Relaxed surfaces of LaLiRb2H6 (Fm-3m)

Miller indices refer to the conventional cell with roughly a = 8.8 Å. A slab's termination, or an adsorbate's site, needn't be the most stable one. Unless it was free, the lattice is the bulk crystal's, which may come from another functional.

A (111) slab (36 H, 6 La, 6 Li and 12 Rb atoms), relaxed in r2SCAN with the first 22 atoms held:
60
Lattice="6.3728 0 0 0 11.038 0 0 0 31.5101" pbc="T T F"
Li 3.186 1.84 13.153
Li 0 7.359 13.153
H 3.186 0.073 14.402
H 1.657 2.723 14.402
H 4.716 2.723 14.402
H 0 5.592 14.402
H 1.53 8.242 14.402
H 4.843 8.242 14.402
Rb 0 0 14.454
Rb 3.186 5.519 14.454
La 0 3.679 15.755
La 3.186 9.198 15.755
H 0 1.766 17.108
Rb 3.186 1.84 17.056
H 1.657 4.636 17.108
H 4.716 4.636 17.108
H 3.186 7.285 17.108
Rb 0 7.359 17.056
H 1.53 10.155 17.108
H 4.843 10.155 17.108
Li 0 0 18.357
Li 3.186 5.519 18.357
Rb 3.186 0.437 7.911
H 0 1.081 7.894
Li 0 2.773 8.369
H 3.186 6.152 8.649
Rb 0 7.59 9.434
H 1.537 10.02 9.442
H 4.835 10.02 9.442
H 1.428 2.802 9.465
H 4.945 2.802 9.465
La 3.186 4.483 10.215
La 0 0.471 10.302
H 1.588 5.823 11.268
H 4.785 5.823 11.268
Rb 3.186 9.409 11.723
H 0 9.458 11.712
H 1.585 1.024 11.95
H 4.788 1.024 11.95
Rb 0 3.604 12.183
H 3.186 3.744 12.324
H 3.186 3.614 19.187
Rb 0 3.755 19.327
H 1.585 6.335 19.56
H 4.788 6.335 19.56
H 0 8.939 19.798
Rb 3.186 8.988 19.787
H 1.588 1.536 20.242
H 4.785 1.536 20.242
La 0 6.888 21.208
La 3.186 2.876 21.295
H 1.428 4.556 22.045
H 4.945 4.556 22.045
H 1.537 8.376 22.068
H 4.835 8.376 22.068
Rb 0 10.806 22.077
H 3.186 1.206 22.861
Li 0 4.586 23.141
H 0 6.278 23.616
Rb 3.186 6.922 23.599

A (111) slab (18 H, 3 La, 3 Li and 6 Rb atoms), relaxed in r2SCAN with the first 10 atoms held:
30
Lattice="6.3728 0 0 -3.1864 5.519 0 0 0 30.2612" pbc="T T F"
Li 3.186 1.84 13.153
H 3.186 0.073 14.402
H 1.657 2.723 14.402
H 4.716 2.723 14.402
Rb 0 0 14.454
La 0 3.679 15.755
H 0 1.766 17.108
Rb 3.186 1.84 17.056
H -1.657 4.636 17.108
H 1.657 4.636 17.108
Li 0 3.679 8.69
H 0 1.954 9.021
H -1.494 4.542 9.021
H 1.494 4.542 9.021
Rb 3.186 1.84 9.353
La 0 0 10.363
H 1.66 0.959 11.66
H 4.713 0.959 11.66
H 3.186 3.602 11.66
Rb 0 3.679 12.098
Li 0 0 18.496
H 1.574 0.909 19.5
H 4.799 0.909 19.5
H 3.186 3.701 19.5
Rb 0 3.679 19.776
La 3.186 1.84 21.048
H -1.465 2.834 22.089
H 1.465 2.834 22.089
H 0 5.371 22.089
Rb 0 0 22.256

A (311) slab (48 H, 8 La, 8 Li and 16 Rb atoms), relaxed in r2SCAN with the first 30 atoms held:
80
Lattice="6.3728 0 0 0 21.1361 0 0 0 26.7695" pbc="T T F"
H 1.657 7.263 11.374
H 4.716 7.263 11.374
H 1.53 17.831 11.374
H 4.843 17.831 11.374
Li 3.186 8.647 12.026
Li 0 19.215 12.026
Rb 3.186 4.804 12.705
H 1.657 10.03 12.678
H 4.716 10.03 12.678
Rb 0 15.372 12.705
H 1.53 20.598 12.678
H 4.843 20.598 12.678
H 0 4.765 12.787
H 3.186 15.333 12.787
La 3.186 0.961 13.385
La 0 11.529 13.385
H 3.186 7.724 13.983
H 0 18.292 13.983
H 1.53 2.459 14.091
H 4.843 2.459 14.091
Rb 0 7.686 14.064
H 1.657 13.027 14.091
H 4.716 13.027 14.091
Rb 3.186 18.254 14.064
Li 0 3.843 14.743
Li 3.186 14.411 14.743
H 1.53 5.226 15.396
H 4.843 5.226 15.396
H 1.657 15.795 15.396
H 4.716 15.795 15.396
H 0.373 12.922 7.994
H 6 12.922 7.994
H 0 21.131 8.322
La 0 2.326 8.412
Rb 3.186 7.395 8.647
Rb 0 18.188 8.604
H 3.186 17.767 8.714
H 0 7.242 8.813
H 1.75 1.503 9.457
H 4.623 1.503 9.457
H 1.224 3.737 9.787
H 5.149 3.737 9.787
Li 3.186 2.677 9.856
Rb 3.186 20.357 9.9
H 3.186 9.797 9.965
Li 0 13.776 9.967
H 1.531 14.679 10.054
H 4.842 14.679 10.054
Rb 0 9.542 10.219
La 0 5.681 10.502
La 3.186 16.291 10.563
H 0 12.346 11.11
Rb 3.186 12.298 11.28
H 3.186 2.374 11.646
Rb 0 1.962 11.804
Rb 3.186 10.528 14.966
H 0 10.116 15.124
Rb 0 0.192 15.49
H 3.186 0.144 15.659
La 0 17.335 16.207
La 3.186 6.809 16.268
Rb 3.186 2.947 16.55
H 1.655 18.947 16.715
H 4.717 18.947 16.715
H 0 2.692 16.804
Li 3.186 19.85 16.802
Li 0 9.813 16.913
Rb 0 13.269 16.87
H 1.963 8.753 16.983
H 4.41 8.753 16.983
H 1.436 10.986 17.313
H 4.937 10.986 17.313
H 3.186 5.248 17.957
Rb 0 5.094 18.123
H 0 15.858 18.056
Rb 3.186 15.438 18.166
La 3.186 10.164 18.357
H 3.186 12.495 18.447
H 2.813 20.704 18.776
H 3.56 20.704 18.776

A (110) slab (24 H, 4 La, 4 Li and 8 Rb atoms), relaxed in r2SCAN with the first 16 atoms held:
40
Lattice="6.3728 0 0 0 9.0125 0 0 0 28.7728" pbc="T T F"
Li 3.186 0 12.793
H 3.186 2.163 12.793
Rb 0 2.253 12.793
La 3.186 4.506 12.793
Rb 0 6.759 12.793
H 3.186 6.849 12.793
H 1.657 0 14.323
H 4.716 0 14.323
H 1.53 4.506 14.45
H 4.843 4.506 14.45
La 0 0 15.98
H 0 2.343 15.98
Rb 3.186 2.253 15.98
Li 0 4.506 15.98
H 0 6.669 15.98
Rb 3.186 6.759 15.98
H 1.919 0 8.296
H 4.454 0 8.296
La 0 0 9.363
H 0 2.462 9.65
H 0 6.551 9.65
Rb 3.186 2.042 9.663
Rb 3.186 6.97 9.663
Li 0 4.506 10.109
H 1.544 4.506 11.129
H 4.829 4.506 11.129
H 1.521 0 11.257
H 4.852 0 11.257
H 1.666 4.506 17.516
H 4.707 4.506 17.516
H 1.643 0 17.644
H 4.73 0 17.644
Li 3.186 0 18.663
H 3.186 2.045 19.123
Rb 0 2.464 19.11
Rb 0 6.548 19.11
H 3.186 6.968 19.123
La 3.186 4.506 19.409
H 1.267 4.506 20.477
H 5.105 4.506 20.477

A (331) slab (30 H, 5 La, 5 Li and 10 Rb atoms), relaxed in r2SCAN with the first 21 atoms held:
50
Lattice="6.3728 0 0 3.1864 13.8892 0 0 0 27.3957" pbc="T T F"
La 3.186 5.117 11.63
Rb 6.373 2.924 12.147
H 4.716 9.854 12.085
H 8.03 9.854 12.085
H 3.186 2.836 12.168
Li 3.186 0.731 12.664
H 1.53 5.497 13.243
H 4.843 5.497 13.243
Rb 3.186 12.427 13.181
H 6.373 12.515 13.16
La 6.373 10.234 13.698
H 1.657 1.082 14.153
H 4.716 1.082 14.153
Rb 3.186 8.041 14.215
H 6.373 7.953 14.235
Li 6.373 5.848 14.732
Rb 3.186 3.655 15.249
H 6.373 3.743 15.228
H 4.716 10.614 15.31
H 8.03 10.614 15.31
La 6.373 1.462 15.765
H 5.092 13.605 8.305
H 7.654 13.605 8.305
Rb 3.186 2.094 9.107
La 3.186 13.639 9.41
H 6.373 1.988 9.515
Rb 6.373 11.925 10.056
H 3.186 11.293 10.226
H 1.43 4.824 10.287
H 4.943 4.824 10.287
Rb 6.373 7.053 11.043
Li 3.186 9.587 11.102
H 1.542 0.139 11.312
H 4.831 0.139 11.312
H 3.186 7.568 11.259
Rb 6.373 13.241 16.044
H 1.673 6.278 16.342
H 4.7 6.278 16.342
Li 3.186 10.854 16.312
H 3.186 12.964 16.317
H 1.743 1.874 17.337
H 4.629 1.874 17.337
Rb 6.373 8.483 17.292
H 3.186 9.177 17.348
Li 3.186 2.619 18.115
La 3.186 6.862 18.105
Rb 6.373 4.601 18.244
H 3.186 4.405 18.29
H 5.089 6.78 19.196
H 7.656 6.78 19.196
